Relaxed structures from a DFT study of CF2 adsorbed on dried amorphous SiO2, with strained, exposed Si and 1.4 free OH per nm²

They can include metastable forms and reference structures, such as a clean host or a free molecule. Learned potentials proposed many of the starting structures, and made any amorphous part.

A slab (CF2H8O58Si29), relaxed in r2SCAN+rVV10 with the first 34 atoms held:
98
Lattice="12.0481 0 0 -0.1842 12.0409 0 0 0 27" pbc="T T F"
H 6.495 8.504 5
H 1.397 2.37 5.221
H 5.891 4.253 5.189
H 11.44 11.547 5.236
O 0.269 11.591 5.618
O 0.771 2.226 5.933
O 8.161 3.645 6.092
H 10.633 4.226 6.212
Si 6.606 3.958 6.436
Si 6.571 8.685 6.449
Si 0.771 0.764 6.654
O 7.192 10.182 6.744
H 2.94 4.14 6.884
Si 9.444 3.98 7.027
O 5.941 2.668 7.147
O 7.549 7.546 7.092
O 5.076 8.57 7.086
O 2.237 0.405 7.21
O 6.488 5.182 7.481
O 9.145 0.083 7.704
O 11.695 0.874 7.784
O 9.067 5.368 7.81
O 3.884 10.753 7.875
O 9.703 2.679 7.951
Si 7.654 6.183 7.968
Si 7.948 10.878 8
Si 3.326 0.06 8.346
Si 10.2 1.178 8.301
Si 4.285 9.267 8.312
O 8.806 9.659 8.647
O 2.967 8.441 8.835
O 6.863 11.426 9.101
O 5.329 9.28 9.562
O 2.308 11.819 9.685
Si 2.932 4.278 8.367
Si 5.331 2.521 8.628
O 3.015 5.871 8.554
O 4.493 1.14 8.659
O 4.295 3.685 9.007
O 1.698 3.6 9.215
O 7.398 6.43 9.546
O 6.618 2.74 9.583
Si 2.869 7.045 9.629
O 10.405 1.02 9.876
Si 9.184 9.55 10.25
O 1.45 6.799 10.371
O 10.691 10.042 10.559
O 9.208 3.219 10.665
O 4.129 7.127 10.661
Si 7.11 11.657 10.681
Si 7.699 2.612 10.753
Si 1.35 3.25 10.781
O 9.027 8.037 10.784
O 8.012 1.037 10.887
Si 10.425 2.167 11.006
O 11.809 2.992 10.979
Si 7.745 7.063 10.992
Si 5.059 8.437 10.958
O 8.14 10.48 11.093
Si 2.075 0.271 11.171
O 2.135 1.899 11.241
O 6.485 7.944 11.509
O 0.369 11.836 11.477
O 1.775 4.545 11.688
O 5.821 11.849 11.66
Si 1.257 6.09 11.823
Si 11.612 10.478 11.815
O 4.328 9.388 12.028
O 7.08 3.184 12.106
O 8.06 5.958 12.124
O 0.635 9.303 12.116
O 2.862 11.631 12.268
O 10.172 1.348 12.381
O 11.776 6.079 12.373
O 2.066 7.105 12.827
Si 3.633 10.432 13.046
O 10.602 10.645 13.102
Si 6.203 0.149 13.278
Si 1.34 8.485 13.34
Si 9.199 0.72 13.533
O 7.634 11.843 13.471
Si 7.316 2.883 13.677
Si 8.197 5.851 13.749
O 6.123 1.703 13.861
Si 11.386 6.432 13.934
O 2.516 9.522 13.88
O 4.84 11.212 13.894
O 9.772 6.207 14.082
C 10.322 11.489 14.148
O 8.654 2.103 14.211
O 7.577 4.397 14.248
O 0.063 7.904 14.228
O 7.274 6.919 14.534
F 11.663 0.053 14.566
H 7.598 7.817 14.625
O 0.071 5.433 14.978
H 11.683 4.607 15.194
F 9.904 10.717 15.185

A slab (CF2H8O58Si29), relaxed in r2SCAN+rVV10 with the first 34 atoms held:
98
Lattice="12.0481 0 0 -0.1842 12.0409 0 0 0 27" pbc="T T F"
H 6.495 8.504 5
H 1.397 2.37 5.221
H 5.891 4.253 5.189
H 11.44 11.547 5.236
O 0.269 11.591 5.618
O 0.771 2.226 5.933
O 8.161 3.645 6.092
H 10.633 4.226 6.212
Si 6.606 3.958 6.436
Si 6.571 8.685 6.449
Si 0.771 0.764 6.654
O 7.192 10.182 6.744
H 2.94 4.14 6.884
Si 9.444 3.98 7.027
O 5.941 2.668 7.147
O 7.549 7.546 7.092
O 5.076 8.57 7.086
O 2.237 0.405 7.21
O 6.488 5.182 7.481
O 9.145 0.083 7.704
O 11.695 0.874 7.784
O 9.067 5.368 7.81
O 3.884 10.753 7.875
O 9.703 2.679 7.951
Si 7.654 6.183 7.968
Si 7.948 10.878 8
Si 3.326 0.06 8.346
Si 10.2 1.178 8.301
Si 4.285 9.267 8.312
O 8.806 9.659 8.647
O 2.967 8.441 8.835
O 6.863 11.426 9.101
O 5.329 9.28 9.562
O 2.308 11.819 9.685
Si 2.933 4.278 8.367
Si 5.331 2.521 8.628
O 3.017 5.871 8.554
O 4.493 1.14 8.659
O 4.295 3.685 9.007
O 1.699 3.6 9.216
O 7.4 6.428 9.547
O 6.619 2.741 9.583
Si 2.87 7.045 9.629
O 10.406 1.02 9.876
Si 9.185 9.551 10.25
O 1.452 6.799 10.371
O 10.692 10.043 10.559
O 9.209 3.22 10.664
O 4.13 7.127 10.661
Si 7.111 11.657 10.68
Si 7.701 2.613 10.752
Si 1.352 3.25 10.781
O 9.029 8.037 10.783
O 8.014 1.038 10.885
Si 10.425 2.168 11.006
O 11.811 2.992 10.981
Si 7.747 7.062 10.993
Si 5.061 8.437 10.958
O 8.14 10.48 11.092
Si 2.076 0.271 11.171
O 2.136 1.899 11.242
O 6.486 7.943 11.508
O 0.371 11.836 11.479
O 1.778 4.545 11.688
O 5.823 11.85 11.661
Si 1.26 6.089 11.823
Si 11.613 10.478 11.815
O 4.331 9.388 12.029
O 7.082 3.184 12.106
O 8.064 5.96 12.125
O 0.635 9.303 12.115
O 2.865 11.631 12.267
O 10.172 1.35 12.381
O 11.778 6.078 12.373
O 2.068 7.105 12.827
Si 3.635 10.432 13.046
O 10.602 10.647 13.1
Si 6.204 0.15 13.279
Si 1.341 8.485 13.34
Si 9.2 0.722 13.535
O 7.635 11.845 13.471
Si 7.317 2.884 13.677
Si 8.202 5.851 13.75
O 6.124 1.704 13.862
Si 11.392 6.43 13.936
O 2.517 9.523 13.88
O 4.842 11.213 13.894
O 9.779 6.198 14.085
C 10.326 11.489 14.149
O 8.655 2.105 14.213
O 7.577 4.398 14.248
O 0.065 7.904 14.228
O 7.285 6.922 14.538
F 11.669 0.051 14.564
H 7.618 7.816 14.639
O 0.082 5.434 14.979
H 11.704 4.601 15.188
F 9.91 10.716 15.185

A slab (CF2H8O58Si29), relaxed in r2SCAN+rVV10 with the first 34 atoms held:
98
Lattice="12.0481 0 0 -0.1842 12.0409 0 0 0 27" pbc="T T F"
H 6.495 8.504 5
H 1.397 2.37 5.221
H 5.891 4.253 5.189
H 11.44 11.547 5.236
O 0.269 11.591 5.618
O 0.771 2.226 5.933
O 8.161 3.645 6.092
H 10.633 4.226 6.212
Si 6.606 3.958 6.436
Si 6.571 8.685 6.449
Si 0.771 0.764 6.654
O 7.192 10.182 6.744
H 2.94 4.14 6.884
Si 9.444 3.98 7.027
O 5.941 2.668 7.147
O 7.549 7.546 7.092
O 5.076 8.57 7.086
O 2.237 0.405 7.21
O 6.488 5.182 7.481
O 9.145 0.083 7.704
O 11.695 0.874 7.784
O 9.067 5.368 7.81
O 3.884 10.753 7.875
O 9.703 2.679 7.951
Si 7.654 6.183 7.968
Si 7.948 10.878 8
Si 3.326 0.06 8.346
Si 10.2 1.178 8.301
Si 4.285 9.267 8.312
O 8.806 9.659 8.647
O 2.967 8.441 8.835
O 6.863 11.426 9.101
O 5.329 9.28 9.562
O 2.308 11.819 9.685
Si 2.947 4.285 8.348
O 2.99 5.883 8.471
O 4.481 1.154 8.653
Si 5.335 2.525 8.651
O 4.319 3.72 8.989
O 1.731 3.616 9.212
O 7.375 6.429 9.54
Si 2.85 7.023 9.577
O 6.522 2.689 9.757
O 10.42 1.072 9.877
O 1.41 6.794 10.288
Si 9.146 9.55 10.266
O 9.118 3.247 10.565
O 4.141 7.036 10.577
O 10.567 10.169 10.711
Si 7.067 11.603 10.676
Si 1.352 3.303 10.774
O 9.028 8.02 10.754
O 8.034 0.95 10.898
Si 10.414 2.3 10.924
Si 7.685 2.534 10.86
O 11.786 3.135 10.882
Si 5.027 8.369 10.911
Si 7.746 7.053 10.979
O 8.011 10.369 11.092
Si 2.048 0.277 11.178
O 2.086 1.919 11.241
O 6.447 7.886 11.525
O 0.332 11.898 11.533
O 5.757 11.76 11.615
O 1.758 4.614 11.678
Si 1.215 6.165 11.778
O 4.159 9.267 11.915
Si 11.343 10.748 12.024
O 8.122 5.951 12.094
O 10.143 1.607 12.341
O 2.857 11.602 12.255
O 7.298 2.926 12.373
O 11.766 6.145 12.404
O 0.205 9.527 12.582
O 1.969 7.306 12.68
Si 3.583 10.331 12.984
O 10.229 11.325 13.127
Si 6.002 11.915 13.244
Si 9.312 0.519 13.257
Si 1.222 8.569 13.427
O 7.642 11.764 13.358
Si 8.386 5.902 13.706
O 4.905 10.842 13.821
O 5.686 1.271 13.911
Si 7.843 2.889 13.92
O 2.46 9.541 13.889
Si 11.404 6.463 13.986
O 9.796 6.625 14.046
H 6.671 7.296 14.068
O 8.462 4.351 14.227
O 8.891 1.701 14.356
O 0.197 7.798 14.446
O 7.18 6.611 14.505
C 6.197 2.3 14.685
F 5.25 3.272 14.693
O 11.906 5.269 14.953
H 11.343 4.501 15.067
F 6.306 1.855 15.969

A slab (CF2H8O58Si29), relaxed in r2SCAN+rVV10 with the first 34 atoms held:
98
Lattice="12.0481 0 0 -0.1842 12.0409 0 0 0 27" pbc="T T F"
H 6.495 8.504 5
H 1.397 2.37 5.221
H 5.891 4.253 5.189
H 11.44 11.547 5.236
O 0.269 11.591 5.618
O 0.771 2.226 5.933
O 8.161 3.645 6.092
H 10.633 4.226 6.212
Si 6.606 3.958 6.436
Si 6.571 8.685 6.449
Si 0.771 0.764 6.654
O 7.192 10.182 6.744
H 2.94 4.14 6.884
Si 9.444 3.98 7.027
O 5.941 2.668 7.147
O 7.549 7.546 7.092
O 5.076 8.57 7.086
O 2.237 0.405 7.21
O 6.488 5.182 7.481
O 9.145 0.083 7.704
O 11.695 0.874 7.784
O 9.067 5.368 7.81
O 3.884 10.753 7.875
O 9.703 2.679 7.951
Si 7.654 6.183 7.968
Si 7.948 10.878 8
Si 3.326 0.06 8.346
Si 10.2 1.178 8.301
Si 4.285 9.267 8.312
O 8.806 9.659 8.647
O 2.967 8.441 8.835
O 6.863 11.426 9.101
O 5.329 9.28 9.562
O 2.308 11.819 9.685
Si 2.983 4.295 8.356
O 3.074 5.887 8.523
Si 5.342 2.503 8.633
O 4.484 1.141 8.651
O 4.341 3.698 9.006
O 1.752 3.638 9.206
O 6.6 2.626 9.641
O 7.391 6.404 9.552
Si 2.863 7.04 9.606
O 10.457 1.073 9.87
O 1.409 6.795 10.277
Si 9.113 9.524 10.274
O 9.171 3.24 10.545
O 4.1 7.122 10.665
O 10.531 10.161 10.713
Si 7.068 11.618 10.682
Si 7.735 2.514 10.759
Si 1.375 3.324 10.766
O 9.014 7.994 10.783
O 8.116 0.933 10.886
Si 10.462 2.296 10.922
O 11.815 3.156 10.873
Si 7.739 7.006 11.012
Si 5.05 8.419 10.956
O 7.96 10.338 11.084
Si 2.029 0.294 11.161
O 2.096 1.933 11.23
O 6.458 7.873 11.526
O 0.31 11.916 11.491
O 5.788 11.917 11.641
O 1.784 4.628 11.678
Si 1.204 6.167 11.766
O 4.315 9.387 12.012
Si 11.34 10.755 11.998
O 8.067 5.892 12.141
O 7.207 2.983 12.185
O 10.223 1.594 12.339
O 11.738 6.121 12.344
O 2.821 11.635 12.254
O 0.229 9.559 12.553
O 1.944 7.308 12.684
Si 3.603 10.431 13.024
O 10.243 11.318 13.12
Si 9.32 0.51 13.2
Si 6.251 0.074 13.275
O 7.685 11.704 13.322
Si 1.196 8.575 13.418
Si 7.521 2.651 13.743
Si 8.259 5.688 13.761
O 2.466 9.558 13.869
O 4.849 11.168 13.864
O 6.249 1.574 13.978
Si 11.412 6.34 13.952
O 9.794 6.149 14.103
O 8.81 1.739 14.228
O 7.852 4.163 14.279
H 7.241 7.56 14.446
O 0.081 7.788 14.36
O 7.225 6.612 14.592
O 0.109 5.245 14.863
H 11.713 4.39 15.026
F 11.402 1.482 15.437
C 10.943 2.679 15.667
F 10.146 2.564 16.675
